Relaxed point defects in TlAgPbAs2S5 (P-1)

Each is one defect in a periodic cell, named by the atoms that it adds and removes. Nearby atoms may have rearranged, and its site needn't be the most stable one. Unless it was free, the lattice is the bulk crystal's, which may come from another functional.

Pd in place of one As atom (Ag6As11Pb6PdS30Tl6, charge +1), relaxed in HSE06:
60
Lattice="-5.5226 3.2673 8.1304 -6.9217 4.2491 -8.2997 -11.0673 -7.3155 -0.1216" pbc="T T T"
S -14.277 -1.338 -7.659
As -11.137 1.333 -7.2
S -16.975 -3.358 -6.289
As -17.316 -1.187 -5.846
S -9.722 2.211 -5.716
Tl -14.184 0.602 -5.312
Ag -11.635 3.699 -5.191
Ag -14.764 -3.65 -5.081
S -19.408 -1.295 -5.06
S -11.42 -1.042 -4.767
S -14.301 -1.719 -3.522
Tl -11.345 -3.641 -3.229
Ag -10.937 0.878 -3.187
Tl -7.886 3.579 -3.182
S -11.223 5.065 -3.131
S -12.951 2.093 -2.88
As -16.376 -1.723 -2.738
S -4.91 2.159 -2.692
As -8.519 -1.815 -2.624
S -16.727 0.435 -2.296
S -8.767 0.377 -2.184
Pd -11.578 3.32 -1.559
As -14.628 -4.247 -1.291
S -19.426 -1.612 -0.913
Pb -5.911 -0.002 -0.881
Pb -13.79 0.117 -0.885
Pb -21.622 0.151 -0.947
S -11.586 -1.66 -0.835
S -3.695 -1.715 -0.713
S -15.844 -2.427 -0.615
S -7.97 -2.472 -0.502
S -12.646 4.984 -0.454
S -11.88 1.906 0.237
S -10.933 -4.78 0.318
S -7.708 2.602 0.3
S -15.597 2.665 0.282
Pb -17.579 0.135 0.472
Pb -9.768 0.178 0.589
S -4.113 1.805 0.61
Pb -1.877 0.122 0.789
As -12.113 -2.908 0.941
As -8.85 4.459 1.007
S -6.84 -0.25 1.919
S -14.774 -0.109 2.013
S -18.497 -1.996 2.379
As -7.115 1.909 2.405
As -14.945 2.083 2.394
S -10.761 -2.051 2.481
Tl -11.974 3.749 2.723
Tl -15.195 -3.505 2.783
Ag -12.556 -0.475 3.134
S -9.179 1.895 3.237
Ag -11.961 -3.505 4.69
S -11.976 1.45 4.692
Ag -8.588 3.928 4.66
Tl -9.251 -0.511 5.043
S -13.76 -1.958 5.481
As -6.43 1.402 5.785
S -6.423 3.592 5.964
As -12.352 -1.075 6.965

Pd in place of one As atom (Ag6As11Pb6PdS30Tl6, atomic moments summing to 0.8 μB), relaxed in HSE06:
60
Lattice="-5.5226 3.2673 8.1304 -6.9217 4.2491 -8.2997 -11.0673 -7.3155 -0.1216" pbc="T T T"
S -14.225 -1.322 -7.683
As -11.134 1.268 -7.191
S -16.949 -3.329 -6.267
As -17.329 -1.17 -5.829
S -9.745 2.179 -5.7
Tl -14.423 0.735 -5.341
Ag -11.675 3.654 -5.153
Ag -14.742 -3.637 -5.041
S -19.415 -1.294 -5.038
S -11.454 -1.132 -4.877
S -14.312 -1.663 -3.528
Tl -11.294 -3.641 -3.275
Ag -10.886 0.863 -3.287
S -11.249 5.11 -3.162
Tl -7.926 3.602 -3.121
S -12.96 2.039 -2.935
As -16.379 -1.7 -2.734
S -4.908 2.182 -2.714
As -8.48 -1.797 -2.649
S -16.734 0.457 -2.282
S -8.731 0.383 -2.192
Pd -11.616 3.366 -1.566
As -14.627 -4.225 -1.308
Pb -13.741 0.164 -0.962
S -11.553 -1.666 -0.866
S -19.422 -1.58 -0.888
Pb -5.891 0.001 -0.898
Pb -21.62 0.167 -0.929
S -3.696 -1.739 -0.686
S -15.863 -2.432 -0.62
S -7.937 -2.471 -0.525
S -12.521 5.123 -0.376
S -11.879 1.934 0.226
S -10.941 -4.786 0.331
S -7.713 2.623 0.293
S -15.515 2.659 0.261
Pb -17.533 0.194 0.524
Pb -9.784 0.214 0.536
S -4.086 1.805 0.585
Pb -1.869 0.074 0.78
As -12.1 -2.887 0.92
As -8.841 4.483 1.021
S -6.837 -0.245 1.877
S -14.733 -0.165 2.008
S -18.479 -1.977 2.389
As -7.096 1.909 2.385
As -14.94 2.014 2.397
S -10.732 -2.047 2.457
Tl -12.017 3.749 2.679
Tl -15.218 -3.593 2.837
Ag -12.548 -0.525 3.208
S -9.144 1.887 3.244
Ag -11.946 -3.49 4.678
S -11.935 1.466 4.675
Ag -8.602 3.92 4.662
Tl -9.149 -0.514 5.067
S -13.735 -1.93 5.453
As -6.422 1.399 5.872
S -6.462 3.608 5.992
As -12.315 -1.071 6.944

Pd in place of one As atom (Ag6As11Pb6PdS30Tl6, charge -1), relaxed in HSE06:
60
Lattice="-5.5226 3.2673 8.1304 -6.9217 4.2491 -8.2997 -11.0673 -7.3155 -0.1216" pbc="T T T"
As -11.125 1.214 -7.21
S -16.917 -3.291 -6.222
As -17.345 -1.156 -5.747
S -9.754 2.146 -5.716
Tl -14.415 0.805 -5.288
S -11.411 -1.437 -5.058
Ag -11.71 3.622 -5.142
Ag -14.715 -3.629 -5.022
S -19.441 -1.314 -4.989
Ag -10.734 0.563 -3.637
S -14.276 -1.655 -3.53
Tl -11.28 -3.733 -3.157
S -11.345 5.19 -3.203
S -12.673 1.901 -3.021
Tl -8.263 3.631 -2.978
As -16.369 -1.684 -2.783
S -4.975 2.205 -2.72
As -8.46 -1.828 -2.602
S -16.717 0.475 -2.336
S -8.754 0.341 -2.14
Pd -11.806 3.47 -1.552
As -14.679 -4.214 -1.318
Pb -13.664 0.209 -1.102
S -11.524 -1.681 -0.85
S -19.479 -1.544 -0.862
Pb -5.917 0.029 -0.892
Pb -21.648 0.23 -0.881
S -15.906 -2.417 -0.66
S -3.729 -1.737 -0.668
S -7.875 -2.494 -0.489
S -12.455 5.361 -0.291
S -11.951 2.003 0.219
S -15.468 2.652 0.18
S -7.758 2.647 0.302
S -10.949 -4.781 0.402
Pb -17.463 0.195 0.525
Pb -9.857 0.294 0.526
S -19.649 1.956 0.459
S -4.117 1.829 0.587
Pb -1.869 0.076 0.78
As -12.09 -2.856 0.962
As -8.864 4.517 1.05
S -14.576 -0.285 1.873
S -6.876 -0.227 1.875
As -14.862 1.863 2.284
S -18.46 -1.957 2.386
As -7.119 1.924 2.388
S -10.681 -2.046 2.471
Tl -12.084 3.802 2.636
Tl -15.282 -3.695 2.959
Ag -12.46 -0.491 3.235
S -9.153 1.901 3.271
Ag -11.967 -3.508 4.702
S -11.932 1.508 4.681
Ag -8.662 3.954 4.662
Tl -9.05 -0.517 5.081
S -13.695 -1.884 5.44
As -6.464 1.428 5.97
S -6.556 3.664 6.022
As -12.254 -1.077 6.946

Pd in place of one As atom (Ag6As11Pb6PdS30Tl6, charge -2, atomic moments summing to 0.8 μB), relaxed in HSE06:
60
Lattice="-5.5226 3.2673 8.1304 -6.9217 4.2491 -8.2997 -11.0673 -7.3155 -0.1216" pbc="T T T"
As -11.171 1.255 -7.169
S -16.893 -3.359 -6.384
As -17.309 -1.224 -5.871
S -9.741 2.109 -5.702
Tl -14.541 0.715 -5.383
Ag -11.599 3.7 -5.078
Ag -14.768 -3.626 -5.005
S -19.348 -1.366 -5.032
S -11.535 -1.246 -4.893
S -14.344 -1.637 -3.523
Tl -11.192 -3.752 -3.282
S -12.99 2.164 -3.287
Ag -11.058 0.655 -3.167
As -8.444 -1.833 -2.673
As -16.4 -1.727 -2.683
S -4.913 2.215 -2.725
Tl -9.334 3.602 -2.643
S -8.76 0.335 -2.277
S -16.736 0.445 -2.221
As -14.586 -4.243 -1.33
Pd -12.009 2.732 -1.281
Pb -21.609 0.167 -1.038
S -11.534 -1.65 -0.882
Pb -5.865 0.026 -0.915
Pb -13.64 0.298 -0.935
S -19.423 -1.567 -0.831
S -15.756 -2.418 -0.584
S -12.33 5.015 -0.599
S -7.909 -2.496 -0.542
S -10.951 -4.796 0.296
S -15.563 2.637 0.291
S -7.721 2.657 0.284
S -19.713 1.927 0.378
S -4.002 1.749 0.534
Pb -17.534 0.197 0.581
Pb -9.734 0.195 0.624
Pb -1.785 -0.11 0.709
As -12.068 -2.881 0.907
S -11.886 1.744 0.858
As -8.868 4.486 1.069
S -6.756 -0.206 1.843
S -14.781 -0.198 2.057
S -18.504 -1.983 2.436
S -10.699 -2.04 2.449
As -7.031 1.941 2.356
As -14.997 1.979 2.435
Tl -15.117 -3.515 2.664
Ag -12.406 -0.287 2.909
Tl -12.133 3.899 2.859
S -9.056 1.835 3.258
S -4.225 1.524 4.647
Ag -11.939 -3.593 4.692
S -11.889 1.462 4.695
Ag -8.661 3.864 4.714
Tl -8.919 -0.58 5.086
S -13.647 -1.916 5.377
As -6.205 1.37 5.699
S -6.539 3.568 6.058
As -12.262 -1.076 6.898
S -9.234 1.483 7.449

Pd in place of one As atom (Ag6As11Pb6PdS30Tl6, charge -3), relaxed in HSE06:
60
Lattice="-5.5226 3.2673 8.1304 -6.9217 4.2491 -8.2997 -11.0673 -7.3155 -0.1216" pbc="T T T"
As -11.172 1.218 -7.161
S -16.878 -3.337 -6.371
As -17.311 -1.197 -5.873
S -9.76 2.105 -5.692
Tl -14.488 0.735 -5.328
Ag -11.656 3.672 -5.088
Ag -14.751 -3.627 -5.009
S -19.348 -1.367 -5.043
S -11.562 -1.246 -4.891
S -14.345 -1.658 -3.515
Tl -11.192 -3.742 -3.274
Ag -11.023 0.693 -3.214
S -13.026 2.222 -3.232
As -8.414 -1.831 -2.682
As -16.405 -1.731 -2.686
S -4.927 2.215 -2.734
Tl -9.497 3.559 -2.541
S -8.689 0.344 -2.321
S -16.749 0.444 -2.247
As -14.604 -4.243 -1.327
Pd -11.953 2.604 -1.16
Pb -21.64 0.182 -1.03
Pb -13.582 0.391 -1.038
S -11.504 -1.631 -0.908
Pb -5.861 0.014 -0.929
S -19.442 -1.543 -0.842
S -15.801 -2.443 -0.581
S -12.288 5.127 -0.585
S -7.898 -2.499 -0.543
S -10.94 -4.798 0.284
S -15.542 2.612 0.31
S -7.724 2.675 0.262
S -19.669 1.948 0.382
S -3.986 1.725 0.52
Pb -17.511 0.205 0.565
Pb -9.825 0.284 0.57
Pb -1.715 -0.192 0.674
As -12.04 -2.861 0.875
S -11.972 1.734 1.015
As -8.869 4.504 1.054
S -6.793 -0.202 1.808
S -14.851 -0.245 2.163
As -7.033 1.946 2.332
S -10.682 -2.051 2.434
S -18.496 -1.976 2.418
As -15.007 1.939 2.474
Tl -15.073 -3.544 2.636
Ag -12.424 -0.317 2.892
Tl -12.121 3.912 2.907
S -9.05 1.845 3.245
S -4.239 1.509 4.628
Ag -11.952 -3.583 4.667
S -11.857 1.432 4.695
Ag -8.681 3.873 4.694
Tl -8.889 -0.603 5.07
S -13.636 -1.895 5.369
As -6.201 1.365 5.709
S -6.558 3.575 6.018
As -12.24 -1.067 6.892
S -9.222 1.444 7.459
